Relaxed crystal structures

LiBa3RuIrO9 (P63mc), relaxed in HSE06:
{"group": "P6_3mc", "cell": {"a": 5.791, "c": 14.265}, "sites": [["Li", "2a", 0, 0, 0], ["Ba", "2a", 0, 0, 0.2573], ["Ba", "2b", "1/3", "2/3", 0.0903], ["Ba", "2b", "1/3", "2/3", 0.4163], ["Ru", "2b", "1/3", "2/3", 0.8531], ["Ir", "2b", "1/3", "2/3", 0.6595], ["O", "6c", 0.1759, 0.8241, 0.5909], ["O", "6c", 0.175, 0.825, 0.9195], ["O", "6c", 0.4818, 0.5182, 0.7527]]}

BaSrAlRuO6 (F-43m), relaxed in HSE06:
{"group": "F-43m", "cell": {"a": 7.773}, "sites": [["Al", "4a", 0, 0, 0], ["Ru", "4b", 0.5, 0.5, 0.5], ["Ba", "4c", 0.25, 0.25, 0.25], ["Sr", "4d", 0.75, 0.75, 0.75], ["O", "24f", 0.2492, 0, 0]]}

BaSrAlTaO6 (F-43m), relaxed in HSE06:
{"group": "F-43m", "cell": {"a": 7.873}, "sites": [["Al", "4a", 0, 0, 0], ["Ta", "4b", 0.5, 0.5, 0.5], ["Ba", "4c", 0.25, 0.25, 0.25], ["Sr", "4d", 0.75, 0.75, 0.75], ["O", "24f", 0.2472, 0, 0]]}

NaBaTiTaO6 (F-43m), relaxed in HSE06:
{"group": "F-43m", "cell": {"a": 7.914}, "sites": [["Ti", "4a", 0, 0, 0], ["Ta", "4b", 0.5, 0.5, 0.5], ["Ba", "4c", 0.25, 0.25, 0.25], ["Na", "4d", 0.75, 0.75, 0.75], ["O", "24f", 0.2488, 0, 0]]}

NaBaTaTcO6 (F-43m), relaxed in HSE06:
{"group": "F-43m", "cell": {"a": 7.964}, "sites": [["Tc", "4a", 0, 0, 0], ["Ta", "4b", 0.5, 0.5, 0.5], ["Ba", "4c", 0.25, 0.25, 0.25], ["Na", "4d", 0.75, 0.75, 0.75], ["O", "24f", 0.2512, 0, 0]]}

NaBaTaReO6 (F-43m), relaxed in HSE06:
{"group": "F-43m", "cell": {"a": 7.981}, "sites": [["Re", "4a", 0, 0, 0], ["Ta", "4b", 0.5, 0.5, 0.5], ["Ba", "4c", 0.25, 0.25, 0.25], ["Na", "4d", 0.75, 0.75, 0.75], ["O", "24f", 0.2516, 0, 0]]}

Ba3Re2O9 (R-3m), relaxed in HSE06:
{"group": "R-3m", "cell": {"a": 5.752, "c": 20.621}, "sites": [["Ba", "3a", 0, 0, 0], ["Ba", "6c", 0, 0, 0.2148], ["Re", "6c", 0, 0, 0.3928], ["O", "9e", 0.5, 0, 0], ["O", "18h", 0.1758, 0.8242, 0.1027]]}

NaBaTaReO6 (F-43m), relaxed in PBEsol:
{"group": "F-43m", "cell": {"a": 7.94}, "sites": [["Re", "4a", 0, 0, 0], ["Ta", "4b", 0.5, 0.5, 0.5], ["Ba", "4c", 0.25, 0.25, 0.25], ["Na", "4d", 0.75, 0.75, 0.75], ["O", "24f", 0.249, 0, 0]]}

NaBaOsReO6 (F-43m), relaxed in HSE06:
{"group": "F-43m", "cell": {"a": 7.871}, "sites": [["Re", "4a", 0, 0, 0], ["Os", "4b", 0.5, 0.5, 0.5], ["Ba", "4c", 0.25, 0.25, 0.25], ["Na", "4d", 0.75, 0.75, 0.75], ["O", "24f", 0.2518, 0, 0]]}

Ba3Ta4ReO15 (P4/mbm), relaxed in HSE06:
{"group": "P4/mbm", "cell": {"a": 12.608, "c": 3.963}, "sites": [["Ba", "2a", 0, 0, 0], ["Ba", "4g", 0.1634, 0.6634, 0], ["Re", "2c", 0, 0.5, 0.5], ["Ta", "8j", 0.0754, 0.2146, 0.5], ["O", "2d", 0, 0.5, 0], ["O", "8i", 0.0805, 0.205, 0], ["O", "4h", 0.2804, 0.7804, 0.5], ["O", "8j", 0.3423, 0.0049, 0.5], ["O", "8j", 0.141, 0.0657, 0.5]]}

BaSrRe2O6 (Fm-3m), relaxed in HSE06:
{"group": "Fm-3m", "cell": {"a": 8.007}, "sites": [["Ba", "4a", 0, 0, 0], ["Sr", "4b", 0.5, 0.5, 0.5], ["Re", "8c", 0.25, 0.25, 0.25], ["O", "24d", 0, 0.25, 0.25]]}

KBaTaReO6 (F-43m), relaxed in HSE06:
{"group": "F-43m", "cell": {"a": 8.023}, "sites": [["Re", "4a", 0, 0, 0], ["Ta", "4b", 0.5, 0.5, 0.5], ["Ba", "4c", 0.25, 0.25, 0.25], ["K", "4d", 0.75, 0.75, 0.75], ["O", "24f", 0.2518, 0, 0]]}

NaBaMnTaO6 (F-43m), relaxed in HSE06:
{"group": "F-43m", "cell": {"a": 7.785}, "sites": [["Mn", "4a", 0, 0, 0], ["Ta", "4b", 0.5, 0.5, 0.5], ["Ba", "4c", 0.25, 0.25, 0.25], ["Na", "4d", 0.75, 0.75, 0.75], ["O", "24f", 0.2452, 0, 0]]}

NaBaTaReO6 (P4/nmm), relaxed in HSE06:
{"group": "P4/nmm", "origin": 2, "cell": {"a": 5.635, "c": 8.009}, "sites": [["Na", "2a", 0.75, 0.25, 0], ["Ba", "2b", 0.75, 0.25, 0.5], ["Ta", "2c", 0.25, 0.25, 0.2354], ["Re", "2c", 0.25, 0.25, 0.7525], ["O", "2c", 0.25, 0.25, -0.0015], ["O", "2c", 0.25, 0.25, 0.4971], ["O", "8j", 0.4983, 0.4983, 0.2483]]}

NaBaTaReO6 (P63mc), relaxed in HSE06:
{"group": "P6_3mc", "cell": {"a": 5.685, "c": 18.628}, "sites": [["Na", "2a", 0, 0, 0], ["Na", "2b", "1/3", "2/3", 0.1483], ["Ba", "2b", "1/3", "2/3", 0.7437], ["Ba", "2b", "1/3", "2/3", 0.363], ["Re", "2a", 0, 0, 0.1752], ["Re", "2a", 0, 0, 0.3111], ["Ta", "2b", "1/3", "2/3", 0.5574], ["Ta", "2b", "1/3", "2/3", 0.9376], ["O", "6c", 0.5021, 0.4979, -0.0078], ["O", "6c", 0.8316, 0.1684, 0.115], ["O", "6c", 0.1594, 0.8406, 0.2434], ["O", "6c", 0.8306, 0.1694, 0.3719]]}

NaBaTaReO6 (P42/mmc), relaxed in HSE06:
{"group": "P4_2/mmc", "cell": {"a": 5.64, "c": 7.968}, "sites": [["Na", "2c", 0, 0.5, 0], ["Ba", "2d", 0, 0.5, 0.5], ["Re", "2e", 0, 0, 0.25], ["Ta", "2f", 0.5, 0.5, 0.25], ["O", "2a", 0, 0, 0], ["O", "2b", 0.5, 0.5, 0], ["O", "8n", 0.2528, 0.2528, 0.25]]}
